Relaxed surfaces of PtPdAg (P-3m1)

Miller indices refer to the conventional cell with roughly a = 2.8 Å, c = 13.8 Å. A slab's termination, or an adsorbate's site, needn't be the most stable one. Unless it was free, the lattice is the bulk crystal's, which may come from another functional.

A (0001) slab (2 Ag, 2 Pd and 2 Pt atoms), relaxed in r2SCAN:
6
Lattice="2.7904 0 0 -1.3952 2.4166 0 0 0 25.9021" pbc="T T F"
Ag 0 1.611 7.218
Pd 0 0 9.531
Pt 1.395 0.806 11.802
Pt 0 1.611 14.1
Pd 0 0 16.371
Ag 1.395 0.806 18.684

A (0001) slab with O added as an adsorbate (14 Ag, 1 O, 14 Pd and 14 Pt atoms), relaxed in r2SCAN with the first 21 atoms held:
43
Lattice="-1.3952 7.2498 0 -6.9761 2.4166 0 0 0 25.9021" pbc="T T F"
Ag -2.79 1.611 5.968
Ag -6.976 4.028 5.968
Ag -4.186 4.028 5.968
Ag -1.395 4.028 5.968
Ag -5.581 6.444 5.968
Ag -2.79 6.444 5.968
Ag -6.976 8.861 5.968
Pd 0 0 8.281
Pd -4.186 2.417 8.281
Pd -1.395 2.417 8.281
Pd -5.581 4.833 8.281
Pd -2.79 4.833 8.281
Pd -6.976 7.25 8.281
Pd -4.186 7.25 8.281
Pt -1.395 0.806 10.552
Pt -5.581 3.222 10.552
Pt -2.79 3.222 10.552
Pt -6.976 5.639 10.552
Pt -4.186 5.639 10.552
Pt -1.395 5.639 10.552
Pt -5.581 8.055 10.552
Pt -2.79 1.611 12.828
Pt -6.974 4.015 12.846
Pt -4.176 4.036 12.846
Pt -5.593 6.449 12.846
Pt -1.394 4.03 12.862
Pt -2.789 6.442 12.862
Pt -6.978 8.861 12.862
Pd -4.179 2.414 15.089
Pd -1.401 2.412 15.089
Pd -5.581 4.833 15.102
Pd -2.786 4.827 15.144
Pd -1.403 7.249 15.144
Pd -6.973 7.257 15.144
Pd -4.187 7.257 15.089
Ag -5.563 3.225 17.402
Ag -6.983 5.622 17.402
Ag -1.395 5.639 17.441
Ag -4.197 5.653 17.402
Ag -1.345 0.781 17.463
Ag -2.794 3.278 17.463
Ag -5.627 8.024 17.463
O -2.79 1.611 18.784

A (0001) slab with O added as an adsorbate (14 Ag, 1 O, 14 Pd and 14 Pt atoms), relaxed in r2SCAN with the first 21 atoms held:
43
Lattice="-1.3952 7.2498 0 -6.9761 2.4166 0 0 0 25.9021" pbc="T T F"
Ag -2.79 1.611 5.968
Ag -6.976 4.028 5.968
Ag -4.186 4.028 5.968
Ag -1.395 4.028 5.968
Ag -5.581 6.444 5.968
Ag -2.79 6.444 5.968
Ag -6.976 8.861 5.968
Pd 0 0 8.281
Pd -4.186 2.417 8.281
Pd -1.395 2.417 8.281
Pd -5.581 4.833 8.281
Pd -2.79 4.833 8.281
Pd -6.976 7.25 8.281
Pd -4.186 7.25 8.281
Pt -1.395 0.806 10.552
Pt -5.581 3.222 10.552
Pt -2.79 3.222 10.552
Pt -6.976 5.639 10.552
Pt -4.186 5.639 10.552
Pt -1.395 5.639 10.552
Pt -5.581 8.055 10.552
Pt -6.973 4.032 12.849
Pt -2.796 6.445 12.849
Pt -6.974 8.855 12.849
Pt -2.79 1.61 12.851
Pt -4.187 4.028 12.851
Pt -1.394 4.029 12.851
Pt -5.581 6.444 12.861
Pd 0 0 15.095
Pd -4.195 2.426 15.118
Pd -1.399 2.404 15.118
Pd -5.574 4.826 15.124
Pd -2.777 4.836 15.118
Pd -6.986 7.248 15.124
Pd -4.183 7.259 15.124
Ag -2.79 3.222 17.392
Ag -6.974 5.637 17.414
Ag -4.185 5.641 17.414
Ag -5.583 8.054 17.414
Ag -1.43 0.821 17.497
Ag -5.55 3.245 17.497
Ag -1.391 5.601 17.497
O 0 0 18.855

A (0001) slab with O2H added as an adsorbate (14 Ag, 1 H, 2 O, 14 Pd and 14 Pt atoms), relaxed in r2SCAN with the first 21 atoms held:
45
Lattice="-1.3952 7.2498 0 -6.9761 2.4166 0 0 0 25.9021" pbc="T T F"
Ag -2.79 1.611 5.968
Ag -6.976 4.028 5.968
Ag -4.186 4.028 5.968
Ag -1.395 4.028 5.968
Ag -5.581 6.444 5.968
Ag -2.79 6.444 5.968
Ag -6.976 8.861 5.968
Pd 0 0 8.281
Pd -4.186 2.417 8.281
Pd -1.395 2.417 8.281
Pd -5.581 4.833 8.281
Pd -2.79 4.833 8.281
Pd -6.976 7.25 8.281
Pd -4.186 7.25 8.281
Pt -1.395 0.806 10.552
Pt -5.581 3.222 10.552
Pt -2.79 3.222 10.552
Pt -6.976 5.639 10.552
Pt -4.186 5.639 10.552
Pt -1.395 5.639 10.552
Pt -5.581 8.055 10.552
Pt -6.974 4.03 12.848
Pt -1.391 4.023 12.847
Pt -2.789 6.447 12.846
Pt -2.793 1.615 12.865
Pt -4.189 4.022 12.851
Pt -5.569 6.442 12.862
Pt -6.975 8.852 12.854
Pd -6.973 2.418 15.105
Pd -4.192 2.417 15.135
Pd -1.387 2.407 15.126
Pd -5.584 4.823 15.127
Pd -2.789 4.827 15.096
Pd -6.969 7.241 15.115
Pd -4.175 7.251 15.136
Ag -2.789 3.216 17.405
Ag -4.177 5.619 17.409
Ag -1.399 5.614 17.39
Ag -6.972 5.667 17.445
Ag -5.57 8.044 17.427
Ag -1.411 0.779 17.465
Ag -5.555 3.187 17.47
O -6.972 3.352 19.27
O -6.869 4.759 19.701
H -0.677 2.421 20.262
